Relaxed point defects in Y3BiO6 (R-3)

Each is one defect in a periodic cell, named by the atoms that it adds and removes. Nearby atoms may have rearranged, and its site needn't be the most stable one. Unless it was free, the lattice is the bulk crystal's, which may come from another functional.

One interstitial Cd atom (Bi6CdO36Y18, charge +2), loosely relaxed in r2SCAN:
61
Lattice="4.8427 -8.3878 0 -4.8427 -8.3878 0 0 0 -11.4816" pbc="T T T"
O -1.136 -12.849 -10.67
O 2.119 -11.365 -10.655
O -0.828 -9.303 -10.674
Y 0.937 -7.778 -10.083
Y -2.339 -5.327 -10.117
O 3.192 -8.014 -10.022
Y 1.519 -3.669 -10.047
O 0.744 -1.546 -9.978
O -3.751 -6.994 -9.776
Bi -0.01 -11.116 -9.587
Y 3.479 -10.071 -9.308
O -0.996 -6.925 -9.227
O 1.727 -5.791 -9.21
O -0.672 -3.957 -9.159
Y -0.881 -14.512 -9.027
Y -2.432 -8.689 -9.019
O 1.308 -9.439 -8.47
O -2.036 -10.989 -8.41
O 0.883 -13.078 -8.29
Bi 0.123 -5.648 -7.63
Cd 2.578 -12.023 -7.527
O 3.677 -10.182 -6.988
O -0.924 -14.898 -6.809
O -2.79 -8.623 -6.832
Y -2.348 -10.897 -6.203
Y 1.48 -9.255 -6.243
O 0.655 -7.19 -6.061
O -1.731 -5.358 -6.078
Y 0.731 -13.577 -6.015
O 1.057 -4.271 -5.986
Bi 0.003 -0.091 -5.74
O 1.757 -11.459 -5.458
O -0.616 -9.611 -5.468
O -1.069 -12.572 -5.228
Y -1.45 -7.529 -5.244
Y 2.347 -5.949 -5.141
Y -0.795 -3.411 -5.04
O 2.772 -8.244 -4.578
O -3.657 -6.84 -4.598
O 0.873 -1.891 -4.566
Bi 0.066 -11.127 -3.779
O -1.134 -7.254 -3.061
O 2.073 -5.82 -2.964
O -0.812 -3.675 -2.928
Y 2.522 -8.088 -2.361
Y -3.3 -6.476 -2.434
O 0.713 -12.756 -2.32
O -1.622 -10.943 -2.265
Y 0.976 -2.209 -2.331
O 1.115 -9.835 -2.168
Bi 0.065 -5.611 -1.854
O -0.574 -15.158 -1.626
O -3.062 -8.605 -1.605
Y -1.403 -13.067 -1.409
Y 2.42 -11.495 -1.368
O 3.867 -9.719 -1.44
Y -0.849 -8.947 -1.405
O 0.889 -7.48 -0.775
O -2.079 -5.417 -0.769
O 1.294 -3.893 -0.751
Bi -4.705 -8.257 -0.052

One interstitial Cd atom (Bi6CdO36Y18), loosely relaxed in r2SCAN:
61
Lattice="4.8427 -8.3878 0 -4.8427 -8.3878 0 0 0 -11.4816" pbc="T T T"
Bi -4.833 -8.384 -11.437
O -1.228 -12.816 -10.765
O 2.022 -11.439 -10.766
O -0.801 -9.303 -10.77
Y 0.934 -7.798 -10.124
Y -2.378 -5.304 -10.112
Y 1.442 -3.682 -10.114
O 3.164 -8.138 -9.857
O -3.791 -7.063 -9.795
O 0.626 -1.577 -9.829
Bi 0.001 -11.183 -9.621
O -1.014 -6.945 -9.346
O 1.681 -5.797 -9.333
O -0.666 -4.035 -9.347
Y -0.945 -14.442 -9.179
Y 3.295 -10.368 -9.195
Y -2.345 -8.738 -9.181
O 0.89 -13.038 -8.506
O -2.062 -11.024 -8.5
O 1.173 -9.476 -8.508
Bi -0.002 -5.59 -7.728
Cd -4.831 -8.388 -7.246
O -0.946 -14.765 -7.011
O 3.573 -10.213 -7.022
O -2.615 -8.581 -7.009
Y 0.9 -13.393 -6.308
Y -2.358 -10.861 -6.297
Y 1.469 -9.301 -6.304
O 0.638 -7.173 -6.177
O -1.687 -5.344 -6.167
O 1.055 -4.253 -6.165
O -1.048 -12.531 -5.444
O 1.697 -11.424 -5.449
O -0.632 -9.597 -5.443
Y -1.444 -7.474 -5.318
Y 2.353 -5.904 -5.322
Y -0.903 -3.391 -5.314
O 2.553 -8.213 -4.581
O -3.541 -6.501 -4.591
O 0.986 -2.062 -4.588
Bi 4.838 -8.389 -4.504
Bi 0.007 -11.18 -3.869
O -1.218 -7.31 -3.093
O 2.109 -5.793 -3.091
O -0.886 -3.667 -3.088
Y -3.374 -6.496 -2.36
Y 0.908 -2.218 -2.358
O 0.633 -12.783 -2.27
O -1.697 -10.93 -2.277
O 1.073 -9.841 -2.261
Y 2.471 -8.07 -2.35
Bi 0.003 -5.591 -2.006
Y -1.478 -13.057 -1.466
Y 2.367 -11.525 -1.464
Y -0.882 -8.963 -1.467
O -3.09 -8.63 -1.453
O -0.667 -15.143 -1.435
O 3.771 -9.78 -1.421
O 0.872 -7.442 -0.833
O -2.046 -5.423 -0.826
O 1.177 -3.905 -0.827

One interstitial Cd atom (Bi6CdO36Y18, charge -2), loosely relaxed in r2SCAN:
61
Lattice="4.8427 -8.3878 0 -4.8427 -8.3878 0 0 0 -11.4816" pbc="T T T"
O -1.184 -12.837 -10.726
O 2.024 -11.387 -10.726
O -0.84 -9.328 -10.723
O 3.042 -8.161 -10.162
O 0.714 -1.673 -10.169
Y 0.879 -7.817 -10.128
O -3.748 -6.938 -10.147
Y -2.366 -5.238 -10.124
Y 1.492 -3.719 -10.126
Bi 0.002 -11.187 -9.558
O -1.073 -6.926 -9.32
O 1.701 -5.858 -9.308
O -0.615 -3.989 -9.323
Y -0.898 -14.61 -9.123
Y 3.42 -10.25 -9.124
Y -2.514 -8.685 -9.128
O 0.9 -13.105 -8.483
O -2.121 -10.998 -8.482
O 1.226 -9.442 -8.492
Bi -0.003 -5.589 -7.747
Cd 0.003 -0.008 -7.306
O -1.044 -14.569 -6.925
O 3.448 -10.413 -6.931
O -2.387 -8.575 -6.934
Y 0.86 -13.406 -6.277
Y -2.352 -10.814 -6.273
Y 1.498 -9.333 -6.284
O 0.656 -7.172 -6.173
O -1.696 -5.363 -6.166
O 1.047 -4.236 -6.16
O -1.075 -12.463 -5.36
O 1.652 -11.478 -5.354
O -0.571 -9.607 -5.355
Y -1.404 -7.47 -5.308
Y 2.331 -5.866 -5.311
Y -0.925 -3.436 -5.308
Bi 4.842 -8.385 -4.558
O 2.543 -8.231 -4.569
O -3.545 -6.487 -4.57
O 1 -2.06 -4.57
Bi 0.002 -11.183 -3.838
O -1.216 -7.325 -3.073
O 2.112 -5.783 -3.079
O -0.893 -3.671 -3.074
Y 2.45 -8.062 -2.354
Y -3.361 -6.482 -2.356
Y 0.912 -2.236 -2.356
O 0.652 -12.782 -2.202
O -1.709 -10.946 -2.208
O 1.06 -9.824 -2.19
Bi 0.002 -5.593 -2.014
O -0.671 -15.14 -1.54
O 3.766 -9.785 -1.537
O -3.09 -8.627 -1.54
Y -1.458 -13.074 -1.433
Y 2.369 -11.502 -1.432
Y -0.905 -8.972 -1.43
O 0.812 -7.431 -0.836
O -1.997 -5.372 -0.833
O 1.196 -3.971 -0.836
Bi -4.839 -8.383 -0.035

One interstitial Cd atom (Bi6CdO36Y18, charge -4), loosely relaxed in r2SCAN:
61
Lattice="4.8427 -8.3878 0 -4.8427 -8.3878 0 0 0 -11.4816" pbc="T T T"
O -1.305 -13.103 -10.736
O 2.305 -11.397 -10.746
O -0.931 -9.152 -10.726
O 0.712 -1.704 -10.251
O 3.057 -8.155 -10.18
O -3.726 -6.977 -10.228
Y 0.852 -7.855 -10.126
Y -2.352 -5.209 -10.141
Y 1.541 -3.776 -10.124
O -1.082 -6.887 -9.309
O -0.545 -4.027 -9.252
Y -0.895 -14.656 -9.161
Y 3.453 -10.277 -9.161
Y -2.506 -8.694 -9.191
O 1.67 -5.917 -9.212
Bi 0.018 -11.206 -8.791
O 1.015 -13.3 -8.468
O -2.292 -11.02 -8.483
O 1.324 -9.308 -8.478
Bi -0.013 -5.624 -7.729
Cd -4.808 -8.428 -7.285
O -2.29 -8.614 -6.968
O -1.007 -14.563 -6.931
O 3.387 -10.475 -6.946
Y 0.85 -13.331 -6.254
Y -2.244 -10.855 -6.272
Y 1.436 -9.43 -6.258
O 0.645 -7.228 -6.099
O -1.705 -5.341 -6.075
O 1.094 -4.264 -6.145
Y -1.419 -7.483 -5.289
Y 2.352 -5.923 -5.315
Y -0.886 -3.435 -5.293
O -1.084 -12.542 -5.206
O -0.608 -9.593 -5.154
O 1.719 -11.473 -5.139
O 2.581 -8.285 -4.587
O -3.574 -6.491 -4.562
O 1.068 -2.09 -4.559
Bi -4.815 -8.42 -4.537
Bi -0.004 -11.214 -3.727
O -1.242 -7.334 -3.062
O 2.106 -5.838 -3.094
O -0.831 -3.692 -3.066
Y 2.445 -8.087 -2.383
Y -3.347 -6.493 -2.352
Y 0.937 -2.27 -2.347
O 0.672 -12.809 -2.102
O -1.709 -10.979 -2.096
O 1.061 -9.838 -2.139
Bi 0.014 -5.62 -2.033
O -0.656 -15.184 -1.63
O 3.777 -9.789 -1.63
O -3.101 -8.644 -1.57
Y -1.453 -13.135 -1.381
Y 2.408 -11.514 -1.393
Y -0.917 -8.985 -1.374
O 0.848 -7.437 -0.845
O -1.963 -5.414 -0.85
O 1.173 -4.016 -0.844
Bi -0.01 -0.023 -0.075

One interstitial Cd atom (Bi6CdO36Y18, charge -3, atomic moments summing to 0.8 μB), loosely relaxed in r2SCAN:
61
Lattice="4.8427 -8.3878 0 -4.8427 -8.3878 0 0 0 -11.4816" pbc="T T T"
O -0.765 -9.394 -10.766
O -1.228 -12.87 -10.681
O 2.061 -11.334 -10.72
Y 0.896 -7.837 -10.151
O -3.805 -6.925 -10.215
O 0.661 -1.69 -10.197
Y -2.378 -5.229 -10.149
Y 1.458 -3.735 -10.064
O 3.06 -8.153 -10.012
O -1.083 -6.93 -9.583
Bi 0.005 -11.177 -9.547
Y -2.489 -8.677 -9.226
O 1.671 -5.87 -9.248
O -0.648 -4.001 -9.232
Y -0.898 -14.605 -9.118
Y 3.417 -10.25 -9.058
O 0.916 -13.13 -8.498
O -2.125 -10.976 -8.542
O 1.193 -9.45 -8.449
Bi -0.094 -5.692 -7.727
Cd -4.742 -8.41 -7.251
O -2.028 -8.514 -7.121
O -0.983 -14.682 -6.932
O 3.414 -10.335 -6.875
O 0.981 -4.268 -6.367
Y 0.84 -13.373 -6.285
Y -2.399 -10.73 -6.329
Y 1.466 -9.303 -6.197
O 0.62 -7.148 -6.075
O -1.737 -5.352 -6.113
O -1.128 -12.392 -5.616
Y 2.359 -5.866 -5.361
O 1.629 -11.433 -5.313
Y -1.456 -7.466 -5.261
Y -0.921 -3.423 -5.298
O -0.621 -9.617 -5.164
O 2.592 -8.128 -4.669
Bi -4.428 -8.45 -4.502
O 1.003 -2.349 -4.538
O 1.112 -14.577 -4.43
Bi -0.071 -11.307 -3.846
O 2.125 -5.709 -3.128
O -1.256 -7.277 -3.021
O -0.918 -3.742 -3.044
Y 2.486 -8.069 -2.513
O 1.034 -9.858 -2.401
Y -3.379 -6.446 -2.281
Y 0.916 -2.26 -2.33
O -1.719 -10.94 -2.171
O 0.625 -12.76 -1.973
Bi 0.007 -5.601 -2.006
O -0.7 -15.161 -1.588
O 3.747 -9.773 -1.63
Y -0.884 -8.977 -1.464
Y -1.482 -13.086 -1.385
Y 2.357 -11.481 -1.438
O -3.073 -8.623 -1.371
O 0.901 -7.517 -0.875
O -1.953 -5.322 -0.828
O 1.179 -3.971 -0.791
Bi 4.776 -8.411 -0.042

One interstitial Cd atom (Bi6CdO36Y18, charge -1, atomic moments summing to 0.7 μB), loosely relaxed in r2SCAN:
61
Lattice="4.8427 -8.3878 0 -4.8427 -8.3878 0 0 0 -11.4816" pbc="T T T"
O -1.201 -12.84 -10.737
O 2.036 -11.4 -10.736
O -0.834 -9.315 -10.735
Y 0.901 -7.812 -10.124
Y -2.37 -5.264 -10.12
Y 1.475 -3.703 -10.12
O 3.093 -8.148 -10.036
O -3.762 -6.991 -10.021
O 0.674 -1.635 -10.035
Bi 0.002 -11.184 -9.584
O -1.048 -6.935 -9.331
O 1.695 -5.833 -9.321
O -0.636 -4.008 -9.33
Y -0.918 -14.538 -9.155
Y 3.369 -10.301 -9.158
Y -2.443 -8.706 -9.159
O 0.892 -13.076 -8.493
O -2.088 -11.002 -8.488
O 1.204 -9.465 -8.495
Bi -0.001 -5.591 -7.74
Cd -4.838 -8.39 -7.24
O -1.003 -14.659 -6.958
O 3.51 -10.324 -6.961
O -2.493 -8.569 -6.96
Y 0.875 -13.4 -6.288
Y -2.354 -10.833 -6.281
Y 1.484 -9.323 -6.286
O 0.648 -7.175 -6.175
O -1.693 -5.354 -6.173
O 1.051 -4.243 -6.166
O -1.063 -12.492 -5.4
O 1.672 -11.455 -5.397
O -0.6 -9.604 -5.392
Y -1.421 -7.471 -5.311
Y 2.342 -5.881 -5.316
Y -0.916 -3.418 -5.311
O 2.549 -8.222 -4.575
O -3.54 -6.489 -4.578
O 0.99 -2.064 -4.578
Bi 0 -16.771 -4.529
Bi 0.004 -11.183 -3.854
O -1.214 -7.319 -3.078
O 2.108 -5.784 -3.083
O -0.891 -3.675 -3.079
Y 2.453 -8.063 -2.354
Y -3.362 -6.484 -2.357
Y 0.912 -2.236 -2.357
O 0.645 -12.779 -2.227
O -1.702 -10.942 -2.238
O 1.06 -9.831 -2.222
Bi 0.002 -5.592 -2.012
O -0.667 -15.142 -1.505
O 3.766 -9.78 -1.507
O -3.093 -8.63 -1.509
Y -1.466 -13.069 -1.446
Y 2.369 -11.508 -1.444
Y -0.9 -8.969 -1.443
O 0.838 -7.441 -0.831
O -2.02 -5.389 -0.829
O 1.19 -3.942 -0.829
Bi -4.839 -8.386 -0.01

One interstitial Cd atom (Bi6CdO36Y18, charge +1, atomic moments summing to 0.8 μB), loosely relaxed in r2SCAN:
61
Lattice="4.8427 -8.3878 0 -4.8427 -8.3878 0 0 0 -11.4816" pbc="T T T"
Bi -4.834 -8.384 -11.457
O -1.219 -12.844 -10.768
O 2.043 -11.419 -10.767
O -0.825 -9.297 -10.771
Y 0.931 -7.796 -10.106
Y -2.377 -5.301 -10.095
Y 1.445 -3.684 -10.099
O 3.173 -8.137 -9.849
O -3.796 -7.072 -9.798
O 0.621 -1.568 -9.827
Bi 0.002 -11.184 -9.64
O -1.017 -6.949 -9.314
O 1.688 -5.797 -9.305
O -0.667 -4.029 -9.314
Y -0.946 -14.434 -9.173
Y 3.289 -10.373 -9.184
Y -2.337 -8.741 -9.177
O 0.874 -13.039 -8.5
O -2.051 -11.012 -8.497
O 1.178 -9.493 -8.503
Bi 0 -5.589 -7.713
Cd -4.831 -8.386 -7.402
O -0.901 -14.83 -6.968
O 3.609 -10.138 -6.977
O -2.695 -8.587 -6.968
Y 0.908 -13.393 -6.302
Y -2.363 -10.868 -6.296
Y 1.465 -9.295 -6.302
O 0.646 -7.173 -6.153
O -1.692 -5.354 -6.15
O 1.05 -4.245 -6.143
O -1.046 -12.539 -5.455
O 1.703 -11.416 -5.458
O -0.642 -9.595 -5.456
Y -1.437 -7.479 -5.299
Y 2.354 -5.892 -5.302
Y -0.912 -3.399 -5.298
Bi 4.842 -8.388 -4.562
O 2.598 -8.203 -4.582
O -3.552 -6.544 -4.588
O 0.955 -2.03 -4.586
Bi 0.006 -11.181 -3.876
O -1.198 -7.293 -3.084
O 2.079 -5.786 -3.083
O -0.878 -3.695 -3.081
O 0.643 -12.768 -2.275
O -1.692 -10.946 -2.282
O 1.054 -9.839 -2.265
Y 2.415 -8.054 -2.339
Y -3.332 -6.453 -2.348
Y 0.923 -2.274 -2.347
Bi 0.001 -5.591 -1.966
O -3.131 -8.633 -1.551
O -0.642 -15.176 -1.54
Y -1.467 -13.067 -1.47
Y 2.368 -11.511 -1.467
O 3.784 -9.743 -1.527
Y -0.896 -8.97 -1.47
O 0.866 -7.456 -0.809
O -2.056 -5.41 -0.802
O 1.19 -3.904 -0.804
